Relaxed structures: Fd-3m SrPd2(111) on Pn-3m SiC2N4(111)

3 cells of SrPd2(111) on 1 of SiC2N4(111), with [11-2] along [10-1]; the film is strained by −2.1% and −2.1% in the plane and +2.1% along its normal. The learned potential PET-MAD placed the film on the substrate, for up to three pairs of terminations. DFT then relaxed up to 6 Å on each side of the interface, with the rest of the substrate held and the rest of the film rigid, and the same atoms of each slab alone.

The interface (20 C, 40 N, 36 Pd, 10 Si and 18 Sr atoms), relaxed in r2SCAN+rVV10:
124
Lattice="9.3895 0 0 -4.6948 8.1316 0 0 0 44.8" pbc="T T F"
N 8.793 0.703 7.074
C 9.077 0.356 8.169
N -1.151 3.871 8.309
N 6.001 3.001 8.39
C 7.084 3.463 8.373
N 1.425 5.08 8.524
Si -0.212 5.194 8.545
N -0.926 6.671 8.546
N 3.278 3.529 8.592
C 2.34 4.25 8.571
C -0.659 7.87 8.647
N 4.189 0.91 8.702
Si 4.546 2.525 9.142
N -4.589 8.114 9.308
N 4.724 2.707 10.759
Si 0.005 -0.001 10.942
N -0.004 1.574 11.579
N -3.327 7.349 11.584
N 3.327 7.348 11.574
C 0 2.711 11.956
C 4.695 2.711 11.956
C -2.347 6.776 11.956
C 2.347 6.776 11.956
N 0 3.844 12.357
N -1.366 6.21 12.357
N 1.366 6.21 12.357
Si 0 5.421 12.914
N 4.695 2.711 13.158
N 0 5.421 14.587
Si 4.695 2.711 14.831
N 3.329 1.922 15.389
N 6.061 1.922 15.389
N 4.695 4.288 15.389
C 2.347 1.355 15.789
C 7.042 1.355 15.789
C 0 5.421 15.789
C 4.695 5.421 15.789
N 1.366 0.789 16.19
N 8.024 0.789 16.19
N 4.695 6.554 16.19
Si 0 0 16.748
N 0 5.421 16.991
N 0 0 18.421
Si 0 5.421 18.664
N -1.366 4.632 19.222
N 1.366 4.632 19.222
N 0 6.998 19.222
C 0 0 19.622
C 4.695 0 19.622
C -2.347 4.066 19.622
C 2.347 4.066 19.622
N 4.708 1.139 20.01
N 3.319 3.498 20.041
N 6.047 3.542 20.038
Si 4.701 2.722 20.58
N 4.682 8.046 20.826
N 4.743 2.725 22.306
Si 4.51 7.501 22.405
N 3.469 6.175 22.678
C 4.442 1.606 22.821
C 2.309 5.767 22.9
N -3.33 7.076 22.999
C -2.365 6.297 23.104
N 1.209 5.396 23.196
N 4.149 0.568 23.328
N 8.595 0.736 23.263
C -0.54 1.96 23.255
N -1.513 5.482 23.324
N -0.225 3.11 23.361
Sr 5.343 4.448 24.351
Si -0.147 4.694 24.379
Sr 1.909 1.291 24.532
Sr 1.53 7.847 24.639
Pd 1.451 4.643 26.211
Pd -0.954 3.359 26.277
Pd -0.846 6.083 26.283
Pd 8.528 0.63 26.525
Pd 6.124 2.047 26.503
Pd 3.723 3.275 26.495
Pd 3.755 6.053 26.472
Pd 3.851 0.611 26.62
Pd -3.263 7.316 26.555
Sr 6.128 4.677 28.023
Sr 1.42 1.963 28.075
Sr 1.475 7.382 28.128
Pd 7.716 2.003 28.724
Pd 2.955 4.678 28.707
Pd -1.659 7.329 28.75
Sr -0.134 4.673 29.267
Sr 4.587 7.38 29.348
Sr 4.57 1.975 29.364
Pd 2.223 0.602 31.009
Pd 6.917 0.602 31.008
Pd -0.126 1.96 31.004
Pd 2.222 3.312 31.008
Pd 6.917 3.312 31.009
Pd 4.569 4.67 31.004
Pd -2.473 6.023 31.008
Pd 2.223 6.023 31.009
Pd -0.126 7.381 31.004
Sr 4.566 1.957 32.712
Sr -0.129 4.668 32.712
Sr 4.566 7.378 32.712
Pd 1.437 1.957 33.278
Pd 6.132 4.667 33.278
Pd 1.437 7.378 33.278
Sr 7.695 1.957 33.936
Sr 3 4.667 33.936
Sr -1.695 7.378 33.936
Pd 0.658 0.606 35.538
Pd 5.354 0.597 35.54
Pd 2.998 1.954 35.538
Pd 0.659 3.308 35.54
Pd 5.353 3.316 35.538
Pd -1.696 4.665 35.538
Pd 0.658 6.027 35.538
Pd 5.354 6.018 35.54
Pd 2.998 7.375 35.538
Sr 7.697 1.956 37.494
Sr 3.003 4.667 37.494
Sr -1.692 7.377 37.494
Pd 4.564 1.96 37.717
Pd -0.13 4.671 37.717
Pd 4.564 7.381 37.717

The strained slab of Fd-3m SrPd2(111) alone (36 Pd and 18 Sr atoms), relaxed in r2SCAN+rVV10:
54
Lattice="9.3895 0 0 -4.6948 8.1316 0 0 0 26.88" pbc="T T F"
Sr 1.452 1.982 6.955
Sr 6.147 4.692 6.955
Sr 1.452 7.403 6.955
Pd 3.803 0.63 8.64
Pd 8.496 0.619 8.629
Pd 6.141 1.98 8.628
Pd -0.892 3.341 8.64
Pd 3.802 3.33 8.629
Pd 1.446 4.69 8.628
Pd -0.893 6.04 8.629
Pd 3.803 6.051 8.64
Pd -3.249 7.401 8.628
Sr 1.449 1.975 10.352
Sr 6.144 4.685 10.352
Sr 1.449 7.396 10.352
Pd 7.708 1.974 10.915
Pd 3.013 4.685 10.915
Pd -1.682 7.395 10.915
Sr 4.581 1.978 11.514
Sr -0.114 4.689 11.514
Sr 4.581 7.399 11.514
Pd 2.234 0.619 13.21
Pd 6.928 0.619 13.209
Pd -0.115 1.977 13.206
Pd 2.233 3.329 13.209
Pd 6.928 3.33 13.21
Pd 4.58 4.687 13.206
Pd -2.462 6.04 13.209
Pd 2.234 6.04 13.21
Pd -0.115 7.398 13.206
Sr 4.577 1.974 14.914
Sr -0.118 4.685 14.914
Sr 4.577 7.395 14.914
Pd 1.448 1.974 15.48
Pd 6.143 4.684 15.48
Pd 1.448 7.395 15.48
Sr 7.706 1.974 16.137
Sr 3.011 4.684 16.137
Sr -1.684 7.395 16.137
Pd 0.669 0.623 17.74
Pd 5.365 0.614 17.742
Pd 3.009 1.971 17.739
Pd 0.67 3.325 17.742
Pd 5.364 3.333 17.74
Pd -1.685 4.682 17.739
Pd 0.669 6.044 17.74
Pd 5.365 6.035 17.742
Pd 3.009 7.392 17.739
Sr 7.708 1.973 19.695
Sr 3.014 4.684 19.695
Sr -1.681 7.394 19.695
Pd 4.575 1.977 19.919
Pd -0.119 4.688 19.919
Pd 4.575 7.398 19.919

The interface (20 C, 40 N, 36 Pd, 10 Si and 18 Sr atoms), relaxed in r2SCAN+rVV10:
124
Lattice="9.3895 0 0 -4.6948 8.1316 0 0 0 44.8" pbc="T T F"
N 8.793 0.703 6.744
C 9.077 0.356 7.84
C 7.084 3.463 8.044
N -1.151 3.871 7.98
N 6.001 3.001 8.061
C 2.34 4.25 8.242
N 1.425 5.08 8.195
Si -0.212 5.194 8.216
N -0.926 6.671 8.217
N 3.278 3.529 8.263
C -0.659 7.87 8.317
N 4.189 0.91 8.373
Si 4.546 2.525 8.812
N -4.589 8.114 8.979
N 4.724 2.707 10.43
Si 0.005 -0.001 10.612
N -0.004 1.574 11.249
N 3.327 7.348 11.244
N -3.327 7.349 11.255
C 0 2.711 11.627
C 4.695 2.711 11.627
C -2.347 6.776 11.627
C 2.347 6.776 11.627
N 0 3.844 12.027
N -1.366 6.21 12.027
N 1.366 6.21 12.027
Si 0 5.421 12.585
N 4.695 2.711 12.829
N 0 5.421 14.258
Si 4.695 2.711 14.502
N 3.329 1.922 15.059
N 6.061 1.922 15.059
N 4.695 4.288 15.059
C 2.347 1.355 15.46
C 7.042 1.355 15.46
C 0 5.421 15.46
C 4.695 5.421 15.46
N 1.366 0.789 15.861
N 8.024 0.789 15.861
N 4.695 6.554 15.861
Si 0 0 16.418
N 0 5.421 16.662
N 0 0 18.091
Si 0 5.421 18.335
N -1.366 4.632 18.893
N 1.366 4.632 18.893
N 0 6.998 18.893
C 0 0 19.293
C 4.695 0 19.293
C -2.347 4.066 19.293
C 2.347 4.066 19.293
N 4.685 1.123 19.724
N 3.321 3.5 19.718
N 6.055 3.5 19.68
Si 4.698 2.702 20.291
N 4.622 8.123 20.497
N -1.164 6.761 21.852
Si 0.227 0.601 22.024
N 4.744 2.674 21.995
N 0.509 2.257 22.051
C 0.509 3.465 22.163
C -2.149 7.347 22.209
N 0.59 4.653 22.34
N 1.461 7.226 22.522
C 4.689 3.721 22.685
C 2.515 7.742 22.731
N -3.139 7.9 22.69
N 8.267 0.209 23.017
Si 0.079 6.207 22.99
N 4.685 4.742 23.332
Sr 5.288 1.121 25
Sr 5.573 6.478 24.991
Pd 8.438 0.936 25.051
Pd 3.878 3.845 25.115
Pd -0.577 6.375 25.125
Sr 0.772 3.623 25.196
Pd 0.732 0.992 27.188
Pd 3.066 2.341 27.184
Pd 7.779 2.364 27.21
Pd -1.617 5.061 27.248
Pd -1.614 7.778 27.206
Pd 5.439 3.697 27.264
Pd 3.058 5.057 27.319
Pd 3.071 7.758 27.274
Pd 0.743 6.417 27.383
Sr 5.421 1.002 28.779
Sr 0.725 3.688 28.844
Sr 5.431 6.415 28.771
Pd 2.287 0.993 29.506
Pd 6.99 3.695 29.53
Pd 2.322 6.421 29.576
Sr 8.556 0.988 30.06
Sr 3.872 3.702 30.071
Sr -0.835 6.423 30.09
Pd 3.869 0.991 31.797
Pd 1.523 2.344 31.801
Pd 6.218 2.344 31.8
Pd -0.825 3.702 31.797
Pd 1.523 5.054 31.8
Pd 6.218 5.055 31.801
Pd 3.869 6.412 31.797
Pd -3.172 7.765 31.8
Pd 1.523 7.765 31.801
Sr 8.561 0.99 33.488
Sr 3.866 3.7 33.488
Sr -0.829 6.411 33.488
Pd 5.434 0.99 34.089
Pd 0.739 3.701 34.089
Pd 5.434 6.411 34.089
Sr 2.3 0.989 34.664
Sr 6.995 3.7 34.664
Sr 2.3 6.41 34.664
Pd 7.007 0.989 36.384
Pd -0.05 2.336 36.38
Pd 4.644 2.354 36.381
Pd 2.312 3.699 36.384
Pd 4.644 5.047 36.38
Pd -0.05 5.064 36.381
Pd -2.383 6.41 36.384
Pd -0.05 7.757 36.38
Pd 4.644 7.775 36.381
Sr 2.306 0.99 38.048
Sr 7.001 3.7 38.048
Sr 2.306 6.41 38.048

The strained slab of Fd-3m SrPd2(111) alone (36 Pd and 18 Sr atoms), relaxed in r2SCAN+rVV10:
54
Lattice="9.3895 0 0 -4.6948 8.1316 0 0 0 26.88" pbc="T T F"
Pd 8.572 1.03 6.938
Pd 3.877 3.741 6.938
Pd -0.818 6.451 6.938
Sr 5.44 1.029 7.191
Sr 0.745 3.737 7.191
Sr 5.441 6.449 7.191
Pd 0.758 1.029 9.115
Pd 3.091 2.377 9.118
Pd 7.785 2.393 9.116
Pd 5.452 3.74 9.115
Pd -1.604 5.087 9.118
Pd 3.09 5.103 9.116
Pd 0.758 6.45 9.115
Pd -1.605 7.814 9.116
Pd 3.091 7.798 9.119
Sr 5.442 1.028 10.745
Sr 0.748 3.739 10.746
Sr 5.442 6.449 10.746
Pd 2.312 1.028 11.397
Pd 7.006 3.738 11.397
Pd 2.312 6.448 11.397
Sr 8.574 1.029 11.951
Sr 3.879 3.74 11.951
Sr -0.816 6.451 11.951
Pd 3.876 1.026 13.671
Pd 1.53 2.378 13.675
Pd 6.224 2.378 13.674
Pd -0.819 3.736 13.671
Pd 1.53 5.089 13.674
Pd 6.225 5.089 13.675
Pd 3.876 6.447 13.671
Pd -3.165 7.799 13.674
Pd 1.53 7.8 13.675
Sr 8.567 1.024 15.362
Sr 3.873 3.735 15.362
Sr -0.822 6.445 15.362
Pd 5.44 1.024 15.963
Pd 0.746 3.735 15.963
Pd 5.44 6.446 15.963
Sr 2.307 1.024 16.538
Sr 7.002 3.734 16.538
Sr 2.307 6.445 16.538
Pd 7.014 1.023 18.258
Pd -0.043 2.37 18.254
Pd 4.651 2.388 18.255
Pd 2.319 3.733 18.258
Pd -0.044 5.099 18.255
Pd 4.651 5.081 18.254
Pd -2.376 6.444 18.258
Pd -0.043 7.791 18.254
Pd 4.651 7.809 18.255
Sr 2.313 1.024 19.922
Sr 7.007 3.734 19.922
Sr 2.313 6.445 19.922
